Relaxed point defects in Tl2Ti2O5 (C2/m)

Each is one defect in a periodic cell, named by the atoms that it adds and removes. Nearby atoms may have rearranged, and its site needn't be the most stable one. Unless it was free, the lattice is the bulk crystal's, which may come from another functional.

One O vacancy (O29Ti12Tl12, charge +2), loosely relaxed in r2SCAN:
53
Lattice="4.6224 -5.6973 6.9735 4.6224 5.6973 6.9735 -6.6588 -5.6973 6.5712" pbc="T T T"
O 1.782 -1.708 2.861
O 1.781 1.708 2.864
Ti 1.275 0 3.382
O -0.41 -0.001 3.987
O 2.724 0 4.537
O -2.347 -3.924 5.61
O 3.257 -2.272 5.973
O 3.248 2.271 5.974
Tl 0.401 -2.081 6.132
Tl -2.478 -5.696 7.402
Tl -2.49 -1.98 7.491
Tl 3.118 0.004 7.586
Tl 3.228 -3.95 7.82
O 0.414 0.001 7.809
Tl 3.228 3.953 7.819
O 0.452 -3.918 7.946
Ti 5.904 -1.929 9.616
Ti 0.248 0 9.553
Ti 5.904 1.927 9.616
Ti 0.262 -7.564 9.678
Ti 0.261 -3.833 9.68
O 6.219 -0.001 9.928
O 0.544 -1.904 10.047
O 0.543 1.903 10.049
O 0.498 -5.699 10.196
O 4.165 -2.007 10.222
O 4.167 2.004 10.227
O -1.545 -7.579 10.321
O -1.543 -3.815 10.331
O 2.115 0 10.303
O 2.056 -7.574 10.536
O 2.057 -3.823 10.534
Ti -3.295 -7.66 10.818
Ti -3.295 -3.736 10.819
Ti 2.394 -1.879 10.841
Ti 2.394 1.879 10.842
Ti 2.292 -5.698 11.084
Tl -0.753 -9.504 12.518
Tl -0.751 -1.899 12.518
O 2.277 -1.776 12.582
O 7.727 -0.003 12.728
Tl -0.726 -5.7 12.763
O 1.913 -5.695 12.782
Tl 5.062 -0.003 12.862
Tl 5.02 -3.619 13.101
O -0.546 -7.687 14.45
O -0.546 -3.71 14.45
Tl 2.129 -3.713 14.468
O 5.087 -1.782 14.918
O 3.071 -5.698 17.094
O 0.922 -7.63 17.214
O 0.921 -3.767 17.216
Ti 1.276 -5.699 17.56

One O vacancy (O29Ti12Tl12, charge +1, atomic moments summing to 0.7 μB), loosely relaxed in r2SCAN:
53
Lattice="4.6224 -5.6973 6.9735 4.6224 5.6973 6.9735 -6.6588 -5.6973 6.5712" pbc="T T T"
O 1.668 -1.867 3.072
O 1.665 1.864 3.079
Ti 1.258 -0.002 3.194
O -0.491 -0.001 3.734
O -2.455 -3.897 5.648
O 3.148 -2.126 5.929
O 3.128 2.121 5.935
Tl 0.414 -1.975 6.041
Tl -2.567 -5.696 7.415
Tl -2.485 -1.948 7.516
Tl 3.164 0.001 7.69
Tl 3.235 -3.876 7.796
O 0.445 0.001 7.812
Tl 3.236 3.881 7.792
O 0.435 -3.865 7.9
Ti 0.268 -7.577 9.636
Ti 0.264 -3.817 9.642
Ti 0.263 0 9.56
Ti 5.91 -1.906 9.701
Ti 5.909 1.902 9.699
O 0.558 -1.897 10.033
O 0.558 1.898 10.031
O 0.512 -5.698 10.108
O 6.198 -0.001 10.112
O -1.502 0 10.182
O -1.49 -7.636 10.326
O 4.138 -1.942 10.279
O 4.138 1.94 10.281
O -1.486 -3.758 10.351
O 2.09 0 10.369
O 2.039 -7.589 10.53
O 2.039 -3.806 10.53
O -3.644 -5.698 10.644
Ti -3.29 -7.643 10.761
Ti -3.292 -3.753 10.768
Ti 2.374 -1.884 10.875
Ti 2.373 1.884 10.874
Ti 2.29 -5.698 11.032
Tl -0.713 -9.47 12.528
Tl -0.696 -1.925 12.539
O 2.168 -1.803 12.622
Tl -0.705 -5.704 12.739
O 1.965 -5.699 12.753
O 7.754 -0.001 12.801
Tl 5.052 0.004 12.942
Tl 5.028 -3.721 13.011
O -0.552 -7.622 14.529
O -0.553 -3.78 14.526
Tl 2.139 -3.755 14.494
O 5.075 -1.828 14.868
O 1.023 -7.592 17.199
O 1.022 -3.806 17.198
Ti 1.311 -5.699 17.629

One Ti vacancy (O30Ti11Tl12, charge -4), relaxed in r2SCAN:
53
Lattice="4.6224 -5.6973 6.9735 4.6224 5.6973 6.9735 -6.6588 -5.6973 6.5712" pbc="T T T"
O 1.671 -1.966 3.326
O 1.667 1.971 3.328
O -0.631 0.002 4.303
Tl 0.288 -1.911 5.513
O -2.407 -3.812 5.633
O 3.107 -2.107 5.923
O 3.098 2.105 5.927
Tl -2.956 -5.687 7.462
Tl 2.966 -0.002 7.459
Tl 3.268 -3.875 7.731
Tl -2.261 -1.932 7.675
Tl 3.271 3.88 7.732
O 0.313 0 7.828
O 0.625 -3.953 7.924
Ti 0.235 -7.544 9.618
Ti 0.232 -3.847 9.624
Ti 0.254 0.001 9.579
O -1.586 -7.683 9.888
O -1.587 -3.708 9.9
Ti 5.979 -1.893 9.855
Ti 5.984 1.9 9.851
O 0.595 -1.907 9.961
O 0.597 1.911 9.955
O 0.4 -5.696 10.195
O -1.468 0 10.235
O 4.125 -1.95 10.312
O 4.127 1.956 10.299
O 2.077 0.002 10.422
O 6.148 0.004 10.417
O 2.006 -7.558 10.591
O 2.003 -3.832 10.599
Ti -3.307 -7.548 10.728
Ti -3.311 -3.843 10.732
O -3.288 -5.696 10.763
Ti 2.363 -1.905 10.87
Ti 2.367 1.91 10.862
Ti 2.223 -5.695 11.214
Tl 4.909 -3.783 12.491
Tl -0.582 -9.291 12.606
Tl -0.591 -2.087 12.608
O 2.2 -1.876 12.614
Tl -0.735 -5.695 12.859
O 1.707 -5.699 12.919
O 7.667 0.004 12.929
Tl 4.799 0.007 13.121
O -0.387 0.01 13.441
Tl 2.364 -3.76 14.649
O -0.415 -7.523 14.707
O -0.405 -3.864 14.702
O 5.256 -1.736 14.893
O 1.139 -7.518 17.221
O 1.144 -3.874 17.216
Ti 1.322 -5.696 17.763

One Tl vacancy (O30Ti12Tl11, charge -1), loosely relaxed in r2SCAN:
53
Lattice="4.6224 -5.6973 6.9735 4.6224 5.6973 6.9735 -6.6588 -5.6973 6.5712" pbc="T T T"
Ti 1.248 0.004 2.868
O 1.572 -1.901 3.254
O 1.57 1.911 3.253
O -0.442 0.005 3.681
O -2.377 -3.795 5.635
Tl 0.393 -1.931 5.93
O 3.103 -1.907 5.894
O 3.107 1.907 5.889
Tl 3.158 -3.854 7.643
Tl -2.376 -1.985 7.582
Tl 3.154 3.857 7.642
O -5.524 -5.692 7.705
Tl 3.207 0.005 7.746
O 0.512 0.004 7.812
O 0.4 -3.815 7.886
Ti 0.246 -7.58 9.625
Ti 0.245 -3.807 9.625
Ti 0.274 0.004 9.556
Ti 5.918 -1.892 9.762
Ti 5.92 1.902 9.761
O 0.567 -1.897 10.012
O 0.567 1.903 10.015
O 0.539 -5.693 10.097
O 6.218 0.005 10.16
O -1.498 -7.613 10.27
O -3.589 -5.697 10.281
O -1.501 -3.777 10.261
O 4.128 -1.891 10.271
O 4.129 1.9 10.261
O 2.061 0.003 10.449
O 2.069 -7.572 10.468
O 2.07 -3.816 10.468
Ti -3.295 -7.587 10.72
Ti -3.298 -3.809 10.715
Ti 2.364 -1.909 10.868
Ti 2.368 1.912 10.863
Ti 2.343 -5.696 10.986
O 2.242 -1.898 12.613
O 2.038 -5.693 12.717
Tl -0.497 -9.591 12.849
Tl -0.64 -5.693 12.756
Tl -0.495 -1.795 12.849
O 7.907 0.002 12.824
Tl 5.023 -3.76 12.905
Tl 4.355 0.007 13.099
O -0.494 -7.642 14.587
O -0.494 -3.743 14.587
Tl 2.248 -3.701 14.558
O 5.019 -1.873 14.859
O 3.101 -5.695 17.028
O 1.035 -7.599 17.239
O 1.039 -3.791 17.237
Ti 1.342 -5.695 17.658

One interstitial O atom (O31Ti12Tl12, charge -2), loosely relaxed in r2SCAN:
55
Lattice="4.6224 -5.6973 6.9735 4.6224 5.6973 6.9735 -6.6588 -5.6973 6.5712" pbc="T T T"
Ti 1.306 0.083 2.889
O 1.601 -1.871 3.213
O 1.578 1.898 3.434
O -2.5 -3.797 5.632
O 3.117 -1.885 5.872
O 2.985 1.899 5.902
Tl 0.35 -1.935 6.008
Tl -2.52 -5.765 7.567
Tl -2.526 -1.831 7.567
Tl 3.252 0.034 7.647
Tl 3.245 3.766 7.649
O -5.14 -5.48 7.74
O 0.61 -3.795 7.764
Tl 3.178 -3.797 7.774
O 0.482 -0.027 7.793
O -1.87 -3.798 8.944
Ti 0.245 -7.586 9.54
Ti -0.052 -3.797 9.462
Ti 0.245 -0.008 9.54
Ti 5.903 1.898 9.776
O 0.433 -5.673 9.93
Ti 5.926 -1.984 9.868
O 0.432 -1.92 9.932
O 0.571 1.901 9.928
O -1.529 -7.653 10.116
O 2.021 -3.796 10.231
O 6.221 -0.03 10.19
O -3.49 -5.679 10.311
O 4.114 -5.682 10.318
O 4.113 -1.914 10.332
O 4.11 1.899 10.318
O 2.002 -7.567 10.449
O 2 -0.028 10.453
Ti -3.304 -7.591 10.699
Ti 2.301 -5.614 10.772
Ti -2.998 -3.8 10.774
Ti 2.297 -1.98 10.779
Ti 2.319 1.901 10.862
O -1.191 -3.798 11.304
O 2.091 -5.482 12.494
O 2.084 -2.114 12.499
Tl -0.528 -5.775 12.672
Tl -0.532 -1.828 12.677
Tl -0.636 -9.494 12.761
O 7.742 -0.018 12.845
Tl 5.048 -3.801 12.859
Tl 4.977 0.038 12.982
Tl 2.204 -3.801 14.447
O -0.555 -3.798 14.605
O -0.526 -7.816 14.718
O 5.101 -1.874 14.766
O 3.094 -5.64 17.092
O 1.133 -7.619 17.285
O 0.998 -3.8 17.268
Ti 1.319 -5.706 17.671

One interstitial O atom (O31Ti12Tl12, charge -1, atomic moments summing to 0.9 μB), loosely relaxed in r2SCAN:
55
Lattice="4.6224 -5.6973 6.9735 4.6224 5.6973 6.9735 -6.6588 -5.6973 6.5712" pbc="T T T"
Ti 1.305 0.067 2.86
O 1.594 -1.877 3.203
O 1.586 1.896 3.381
O -2.522 -3.802 5.652
O 3.112 -1.877 5.867
O 2.996 1.893 5.88
Tl 0.376 -1.93 6.019
Tl -2.514 -5.704 7.52
Tl -2.508 -1.877 7.536
Tl 3.226 0.031 7.645
Tl 3.219 3.758 7.639
O -5.095 -5.536 7.698
O 0.604 -3.793 7.788
Tl 3.178 -3.799 7.793
O 0.49 -0.026 7.799
O -1.88 -3.811 8.943
Ti 0.248 -7.585 9.543
Ti -0.013 -3.796 9.495
Ti 0.248 -0.008 9.546
Ti 5.924 -1.969 9.839
Ti 5.901 1.899 9.769
O 0.449 -5.673 9.947
O 0.448 -1.919 9.946
O 0.575 1.901 9.934
O -1.529 -7.638 10.116
O 6.217 -0.024 10.177
O -3.507 -5.677 10.293
O 4.113 -5.685 10.304
O 2.016 -3.796 10.284
O 4.114 -1.911 10.34
O 4.111 1.899 10.318
O 2.007 -7.573 10.461
O 2.008 -0.023 10.461
Ti -3.305 -7.59 10.691
Ti -3.042 -3.8 10.745
Ti 2.301 -5.629 10.798
Ti 2.297 -1.966 10.804
Ti 2.321 1.899 10.871
O -1.177 -3.784 11.304
O 2.056 -5.529 12.528
O 2.036 -2.06 12.536
Tl -0.666 -9.49 12.725
Tl -0.547 -5.721 12.702
Tl -0.542 -1.893 12.721
Tl 5.046 -3.799 12.846
O 7.733 -0.029 12.843
Tl 5.003 0.043 12.993
Tl 2.238 -3.804 14.486
O -0.531 -3.795 14.584
O -0.492 -7.763 14.681
O 5.114 -1.867 14.769
O 3.093 -5.655 17.094
O 1.115 -7.621 17.266
O 0.99 -3.801 17.274
Ti 1.317 -5.709 17.667

One interstitial Ti atom (O30Ti13Tl12, charge +4), relaxed in r2SCAN:
55
Lattice="4.6224 -5.6973 6.9735 4.6224 5.6973 6.9735 -6.6588 -5.6973 6.5712" pbc="T T T"
Ti 1.314 -0.012 2.768
O 1.623 -1.848 2.89
O -0.32 0.149 3.467
O 3.182 -2.04 5.799
O -3.008 -3.799 5.93
Tl 0.551 -1.97 5.948
O 3.143 1.899 6.011
Ti -4.352 -3.799 7.257
O -5.248 -5.4 7.45
Tl 3.226 -0.021 7.706
Tl 3.223 3.824 7.701
Tl -1.969 -6.013 7.773
Tl -1.967 -1.592 7.778
Tl 3.168 -3.8 7.878
O 0.388 -0.106 7.944
O 0.343 -3.799 7.991
O -4.479 -3.801 9.181
Ti 0.311 -7.57 9.68
Ti 0.304 -3.801 9.736
Ti 5.935 -1.892 9.741
Ti 0.312 -0.032 9.679
Ti 5.744 1.898 9.739
O 6.245 -0.056 9.857
O -1.556 -7.598 10.149
O 0.592 1.896 10.089
O 0.599 -5.708 10.183
O 0.6 -1.893 10.181
O 4.302 -2.053 10.444
O -1.458 -3.799 10.457
O 2.131 -3.801 10.514
Ti -3.366 -7.58 10.633
O 2.12 -7.628 10.584
O -3.825 -5.675 10.554
O 2.119 0.025 10.586
O 4.108 1.895 10.687
Ti -3.224 -3.801 10.849
Ti 2.441 -5.7 10.977
Ti 2.441 -1.903 10.978
Ti 2.277 1.896 11.109
Tl -1.373 -9.504 11.927
Tl -0.595 -5.72 12.74
O 2.294 -5.685 12.704
Tl -0.597 -1.877 12.74
O 2.292 -1.921 12.704
O 7.806 0.133 12.767
Tl 5.175 0.07 12.922
Tl 5.024 -3.802 13.067
O -0.626 -7.899 14.421
Tl 2.058 -3.802 14.471
O -1.006 -3.795 14.585
O 4.999 -1.796 14.919
O 3.065 -5.7 17.113
O 0.88 -3.801 17.214
O 0.795 -7.623 17.525
Ti 1.255 -5.72 17.601

One interstitial Ti atom (O30Ti13Tl12, charge +3, atomic moments summing to 0.8 μB), relaxed in r2SCAN:
55
Lattice="4.6224 -5.6973 6.9735 4.6224 5.6973 6.9735 -6.6588 -5.6973 6.5712" pbc="T T T"
Ti 1.289 -0.028 2.789
O 1.587 -1.878 3.004
O -0.387 0.098 3.444
O 3.189 -2.021 5.798
O -2.963 -3.798 5.895
Tl 0.532 -1.938 5.918
O 3.087 1.898 5.943
Ti -4.285 -3.801 7.329
O -5.082 -5.514 7.522
Tl 3.227 -0.005 7.698
Tl 3.225 3.809 7.693
Tl -1.954 -5.897 7.802
Tl -1.951 -1.704 7.797
Tl 3.162 -3.801 7.885
O 0.488 -0.033 7.923
O 0.375 -3.799 7.972
O -4.771 -3.802 9.34
Ti 0.316 -7.587 9.654
Ti 0.289 -3.8 9.72
Ti 0.315 -0.013 9.654
Ti 5.909 -1.878 9.761
Ti 5.746 1.896 9.777
O 6.209 -0.028 9.973
O -1.555 -7.586 10.079
O 0.585 -5.713 10.142
O 0.584 -1.887 10.143
O 0.553 1.897 10.122
O -1.489 -3.8 10.372
O 4.233 -2.002 10.418
O -3.753 -5.692 10.459
O 2.096 -3.801 10.535
Ti -3.345 -7.595 10.625
O 2.104 -7.631 10.568
O 2.103 0.03 10.569
O 4.117 1.896 10.729
Ti -3.267 -3.801 10.783
Ti 2.407 -5.708 10.978
Ti 2.405 -1.894 10.979
Ti 2.27 1.896 11.117
Tl -1.349 -9.5 11.995
O 2.244 -5.705 12.707
O 2.244 -1.898 12.708
Tl -0.577 -5.729 12.764
Tl -0.58 -1.876 12.764
O 7.81 0.114 12.769
Tl 5.151 0.035 12.893
Tl 5.008 -3.801 13.039
O -0.462 -7.787 14.495
Tl 2.086 -3.801 14.479
O -1.005 -3.799 14.617
O 5.108 -1.866 14.895
O 3.067 -5.712 17.051
O 0.926 -3.801 17.19
O 0.866 -7.608 17.431
Ti 1.276 -5.705 17.596

One interstitial Tl atom (O30Ti12Tl13, charge +3), loosely relaxed in r2SCAN:
55
Lattice="4.6224 -5.6973 6.9735 4.6224 5.6973 6.9735 -6.6588 -5.6973 6.5712" pbc="T T T"
Ti 1.383 -0.034 2.992
O 1.653 -1.909 3.194
O -0.447 0.065 3.508
O 1.592 1.897 3.486
O -2.453 -3.797 5.627
Tl 0.061 -1.673 5.782
O 3.083 -2.036 5.894
O 3.208 1.895 6.035
Tl 2.304 -3.8 6.862
Tl -2.489 -5.569 7.624
Tl -2.488 -2.019 7.629
O -5.225 -5.48 7.829
O 0.468 -0.101 7.843
Tl 3.237 -0.055 7.802
Tl 3.243 3.849 7.808
O 0.386 -3.798 7.855
Tl 4.136 -3.8 8.863
Ti 0.288 -7.585 9.58
Ti 0.289 -0.015 9.579
Ti 0.263 -3.8 9.683
Ti 5.925 1.897 9.722
O 0.615 1.898 9.949
Ti 6.005 -1.87 9.966
O 0.551 -5.687 10.101
O 0.551 -1.912 10.1
O -1.485 -7.635 10.189
O -1.485 0.033 10.187
O 6.275 0.005 10.168
O 4.166 1.899 10.291
O 2.104 -7.581 10.437
O -3.514 -5.716 10.429
O -1.441 -3.799 10.351
O 2.104 -0.017 10.437
O 2.062 -3.799 10.529
O 4.175 -1.967 10.481
Ti -3.243 -7.635 10.688
Ti -3.237 -3.801 10.877
Ti 2.383 1.899 10.86
Ti 2.316 -5.73 10.974
Ti 2.316 -1.867 10.972
Tl -0.613 -9.497 12.57
O 2.137 -5.808 12.708
O 2.139 -1.788 12.706
Tl -0.618 -5.768 12.806
Tl -0.618 -1.838 12.8
Tl 4.686 -0.238 12.762
O 7.705 0.132 12.867
Tl 5.107 -3.803 13.123
Tl 2.215 -3.795 14.505
O -0.517 -3.801 14.554
O -0.602 -7.816 14.803
O 5.09 -1.8 14.818
O 1.064 -3.801 17.228
O 1.108 -7.583 17.404
Ti 1.379 -5.664 17.661

One interstitial Tl atom (O30Ti12Tl13, charge +1), relaxed in r2SCAN:
55
Lattice="4.6224 -5.6973 6.9735 4.6224 5.6973 6.9735 -6.6588 -5.6973 6.5712" pbc="T T T"
Ti 1.136 -0.007 2.959
O 1.48 -1.941 3.17
O 1.524 1.895 3.331
O -0.462 0.005 3.879
O -1.631 -3.804 5.45
O 3.173 -2.098 5.715
Tl 0.433 -2.041 5.858
O 3.159 1.888 5.91
Tl -4 -3.815 7.181
Tl 3.159 -0.118 7.699
Tl 3.164 3.902 7.697
O -5.718 -5.58 7.796
Tl -1.838 -1.69 7.931
O 0.45 -0.072 7.936
Tl -1.829 -5.893 7.956
O 0.436 -3.8 8.039
Tl 3.265 -3.805 7.959
Ti 5.904 1.894 9.538
Ti 0.332 -7.6 9.67
Ti 0.328 0.003 9.672
O 4.042 1.893 9.661
Ti 0.27 -3.799 9.768
Ti 5.764 -1.9 9.929
O -1.526 -7.628 10.099
O 6.107 0.034 10.144
O 0.595 1.899 10.136
O -3.636 -5.712 10.233
O 0.52 -5.713 10.202
O -1.555 -3.803 10.191
O 0.52 -1.886 10.201
O 2.144 -7.574 10.451
O 2.14 -0.025 10.451
Ti -3.363 -7.61 10.559
Ti -3.324 -3.803 10.74
O 2.048 -3.8 10.705
O 4.158 -1.907 10.836
Ti 2.537 1.896 10.753
Ti 2.305 -5.724 11.109
Ti 2.306 -1.876 11.107
Tl -1.387 -9.483 12
O 7.803 0.198 12.693
O 1.969 -5.851 12.818
Tl -0.659 -5.844 12.819
Tl -0.653 -1.754 12.821
O 1.976 -1.746 12.817
Tl 5.049 0.127 12.828
Tl 5.067 -3.799 12.989
O -0.353 -3.801 14.406
Tl 2.252 -3.794 14.447
O -1.069 -7.716 14.764
O 5.087 -1.829 14.909
O 1.064 -3.801 16.979
O 3.098 -5.671 17.08
O 0.986 -7.589 17.219
Ti 1.264 -5.69 17.538

One interstitial Tl atom (O30Ti12Tl13, charge +2, atomic moments summing to 0.9 μB), relaxed in r2SCAN:
55
Lattice="4.6224 -5.6973 6.9735 4.6224 5.6973 6.9735 -6.6588 -5.6973 6.5712" pbc="T T T"
Ti 1.349 0.003 3.032
O 1.632 -1.9 3.295
O -0.48 0.034 3.528
O 1.559 1.9 3.568
O -2.339 -3.804 5.568
Tl -0.119 -1.729 5.684
O 3.538 -2.11 5.844
O 3.07 1.9 6.146
Tl 2.033 -3.793 6.482
Tl -2.432 -5.514 7.781
Tl -2.419 -2.071 7.787
O 0.594 -0.183 7.782
Tl 3.252 -0.137 7.774
Tl 3.251 3.939 7.771
O -5.189 -5.48 7.872
O 0.112 -3.804 8.047
Tl 3.954 -3.804 8.687
Ti 0.308 -7.572 9.503
Ti 0.307 -0.032 9.501
O -1.54 -7.586 9.829
Ti 0.196 -3.803 9.808
Ti 5.942 1.899 9.75
O 0.58 1.895 9.876
Ti 5.97 -1.901 10.001
O 0.515 -5.72 10.17
O 0.517 -1.885 10.167
O 6.256 0.002 10.262
O 4.166 1.9 10.263
O 2.107 -7.59 10.383
O 2.106 -0.014 10.381
O -3.532 -5.691 10.476
O 4.14 -1.936 10.489
Ti -3.183 -7.614 10.646
O -1.462 -3.799 10.627
O 2.029 -3.803 10.633
Ti 2.376 1.894 10.8
Ti 2.301 -5.74 10.989
Ti -3.286 -3.797 10.994
Ti 2.303 -1.864 10.985
Tl -0.622 -9.492 12.659
O 2.188 -5.913 12.729
O 2.201 -1.692 12.727
Tl 4.511 -0.196 12.687
O 8.152 0.209 12.817
Tl -0.571 -5.816 12.878
Tl -0.567 -1.779 12.879
Tl 5.055 -3.808 13.125
O -0.487 -3.793 14.581
Tl 2.222 -3.797 14.556
O -0.567 -7.812 14.843
O 5.222 -1.726 14.758
O 3.083 -5.712 16.805
O 1.09 -3.798 17.176
O 1.089 -7.603 17.448
Ti 1.438 -5.679 17.619

O in place of one Ti atom (O31Ti11Tl12, charge +2), loosely relaxed in r2SCAN:
54
Lattice="4.6224 -5.6973 6.9735 4.6224 5.6973 6.9735 -6.6588 -5.6973 6.5712" pbc="T T T"
O -0.598 -0.789 2.74
O 0.722 -0.519 2.932
O 1.424 -1.735 3.339
O -2.676 -3.775 5.883
O 2.922 2.06 5.91
Tl 0.474 -1.862 5.992
O 3.193 -1.853 5.971
O -4.808 -5.761 6.82
Tl 3.13 3.87 7.3
Tl -2.517 -5.978 7.658
Tl 3.225 -3.75 7.659
Tl -2.2 -1.756 7.69
Tl 3.125 0.119 7.74
O 0.545 -3.754 7.847
O 0.407 -0.057 7.996
O -4.667 -3.636 9.308
Ti 0.287 -7.683 9.628
Ti 0.273 -3.806 9.575
Ti 0.218 -0.036 9.733
Ti 5.951 -1.836 9.788
Ti 5.73 1.941 9.78
O 6.266 0.08 9.895
O -1.56 -3.62 10.035
O -1.51 -7.689 10.125
O 0.509 -5.713 10.074
O 0.534 1.841 10.104
O 0.553 -1.959 10.161
O 2.192 -3.863 10.301
O 4.272 -1.946 10.502
O 1.937 -7.652 10.634
O -3.346 -5.621 10.601
Ti -3.312 -3.787 10.633
O 2.041 -0.058 10.623
O 4.046 1.888 10.569
Ti -3.254 -7.458 10.793
Ti 2.304 -5.747 10.819
Ti 2.395 -1.969 10.937
Ti 2.243 1.849 11.098
O 2.22 -5.638 12.532
O 2.092 -2.13 12.647
Tl -0.689 -1.928 12.618
Tl -0.698 -5.629 12.685
Tl 4.977 -3.842 12.942
O 7.583 0.097 12.915
Tl 4.864 0.045 12.992
Tl -0.263 -9.475 13.849
O -0.555 -7.539 14.423
Tl 2.068 -3.886 14.534
O -0.807 -3.538 14.618
O 5.437 -1.962 14.856
O 3.003 -5.683 17.21
O 0.76 -3.641 17.354
O 0.854 -7.441 17.503
Ti 1.236 -5.56 17.7

O in place of one Ti atom (O31Ti11Tl12, charge -2), loosely relaxed in r2SCAN:
54
Lattice="4.6224 -5.6973 6.9735 4.6224 5.6973 6.9735 -6.6588 -5.6973 6.5712" pbc="T T T"
O 0.363 -0.539 2.271
O 1.695 1.976 3.21
O 1.622 -2.081 3.661
O -2.505 -3.612 5.721
O 3.068 1.768 5.83
Tl 0.472 -1.848 5.92
O 3.326 -1.77 5.934
O -5.896 -5.745 7.547
Tl -2.299 -1.85 7.626
Tl 3.128 3.729 7.615
Tl 3.148 0.053 7.715
Tl -3.28 -5.651 7.754
O 0.467 -3.749 7.803
Tl 3.293 -3.73 7.835
O 0.389 0.047 7.98
Ti 0.268 -7.636 9.517
Ti 0.255 -3.772 9.544
Ti 0.287 0.005 9.732
O 3.922 -5.375 9.783
Ti 5.992 -1.884 9.872
Ti 5.989 1.889 9.937
O -1.48 -7.722 9.995
O 0.522 -5.716 9.966
O -1.51 -3.69 9.992
O 0.62 -1.903 10.032
O 0.603 1.917 10.109
O 2.157 -7.592 10.334
O -3.261 -5.731 10.278
O 6.201 0.006 10.416
O 2.044 -3.811 10.479
O 4.195 -1.931 10.524
O -1.39 -0.024 10.536
O 4.172 1.86 10.501
Ti -3.301 -3.892 10.643
O 2.059 0.001 10.642
Ti -3.256 -7.542 10.744
Ti 2.278 -5.729 10.782
Ti 2.382 -1.927 10.973
Ti 2.397 1.929 10.966
O 2.227 -5.775 12.537
Tl 4.982 -4.024 12.492
Tl -0.664 -9.303 12.653
Tl -0.679 -2.048 12.693
O 2.108 -2.006 12.699
Tl -0.49 -5.608 12.956
O 7.603 0.062 12.985
Tl 4.742 -0.016 13.055
Tl 2.434 -3.761 14.649
O -0.447 -7.443 14.678
O -0.459 -3.756 14.743
O 5.039 -2.023 14.749
O 1.216 -3.872 17.224
O 1.12 -7.546 17.325
Ti 1.341 -5.687 17.844

O in place of one Ti atom (O31Ti11Tl12, charge -4), loosely relaxed in r2SCAN:
54
Lattice="4.6224 -5.6973 6.9735 4.6224 5.6973 6.9735 -6.6588 -5.6973 6.5712" pbc="T T T"
O 1.632 -1.99 3.275
O 1.57 2.013 3.305
O -0.512 -0.122 4.479
O -2.31 -3.793 5.59
Tl 0.55 -2.144 5.795
O 3.188 -1.912 5.778
O 2.992 1.878 5.884
O -5.006 -5.312 6.686
Tl -2.799 -5.544 7.502
Tl -2.281 -1.908 7.576
Tl 3.07 -0.184 7.551
Tl 3.246 3.729 7.75
O 0.323 -0.169 7.784
O 0.352 -3.885 7.941
Tl 4.264 -4.263 8.243
Ti 0.231 -7.596 9.527
Ti 0.27 -0.046 9.545
O -1.582 -7.695 9.723
Ti 0.213 -3.832 9.663
O 0.638 1.861 9.781
Ti 5.985 1.902 9.811
Ti 5.946 -1.826 9.881
O 3.874 -5.911 9.989
O 0.609 -1.926 10.007
O 0.431 -5.731 10.121
O -1.537 -3.663 10.16
O 4.1 1.918 10.16
O -1.419 -0.014 10.282
O -3.31 -5.668 10.38
O 4.118 -1.91 10.439
O 2.037 -0.027 10.483
O 6.146 0.036 10.458
O 1.933 -7.631 10.578
Ti -3.306 -7.514 10.582
Ti -3.361 -3.859 10.687
O 2.008 -3.856 10.667
Ti 2.389 1.875 10.812
Ti 2.346 -1.929 10.95
Ti 2.198 -5.759 11.075
Tl -0.483 -9.017 12.469
Tl 5.013 -3.739 12.686
O 2.121 -1.851 12.691
Tl -0.672 -1.753 12.697
O 1.71 -5.801 12.811
Tl -0.738 -5.575 12.796
O 7.771 -0.04 12.922
Tl 4.942 0.059 13.136
Tl 2.277 -3.808 14.539
O -0.526 -7.441 14.711
O -0.359 -3.876 14.658
O 5.301 -1.758 14.807
O 1.108 -7.523 17.215
O 1.157 -3.862 17.189
Ti 1.352 -5.687 17.766

O in place of one Ti atom (O31Ti11Tl12, charge +1, atomic moments summing to 0.9 μB), loosely relaxed in r2SCAN:
54
Lattice="4.6224 -5.6973 6.9735 4.6224 5.6973 6.9735 -6.6588 -5.6973 6.5712" pbc="T T T"
O -0.529 -0.664 3.03
O 0.785 -0.455 3.183
O 1.438 -1.711 3.43
O 2.97 1.959 5.753
O -2.68 -3.736 5.902
O 3.056 -1.781 6.026
Tl 0.433 -1.879 6.072
O -4.824 -5.749 6.737
Tl 3.127 3.808 7.539
Tl -2.54 -5.987 7.587
Tl 3.23 -3.792 7.607
Tl -2.228 -1.728 7.72
Tl 3.137 0.174 7.727
O 0.645 -3.805 7.778
O 0.455 0 7.968
O -4.738 -3.669 9.306
Ti 0.287 -3.807 9.506
Ti 0.221 -7.694 9.695
Ti 0.256 -0.024 9.713
O -1.542 -3.639 9.841
Ti 5.965 -1.851 9.754
Ti 5.728 1.926 9.818
O 6.232 0.081 9.941
O 0.614 -1.961 10.046
O 0.479 -5.696 10.076
O 0.564 1.832 10.129
O 2.206 -3.88 10.287
O -3.264 -5.683 10.423
O -1.456 -7.746 10.48
O 4.28 -1.948 10.453
O 1.964 -7.632 10.593
Ti -3.299 -3.83 10.552
O 4.06 1.908 10.642
O 2.058 -0.049 10.653
Ti -3.245 -7.463 10.856
Ti 2.244 -5.723 10.87
Ti 2.422 -1.97 10.899
Ti 2.252 1.867 11.121
Tl -0.75 -1.97 12.5
O 2.07 -5.596 12.578
O 2.183 -2.156 12.605
Tl -0.736 -5.601 12.656
O 7.615 0.137 12.814
Tl 5.018 -3.839 12.917
Tl 4.917 -0.065 13.001
Tl -0.288 -9.479 13.816
O -0.54 -7.539 14.407
Tl 2.102 -3.816 14.522
O -0.856 -3.526 14.674
O 4.993 -2.037 14.909
O 3.055 -5.669 17.155
O 0.803 -3.608 17.292
O 0.934 -7.454 17.363
Ti 1.266 -5.558 17.651
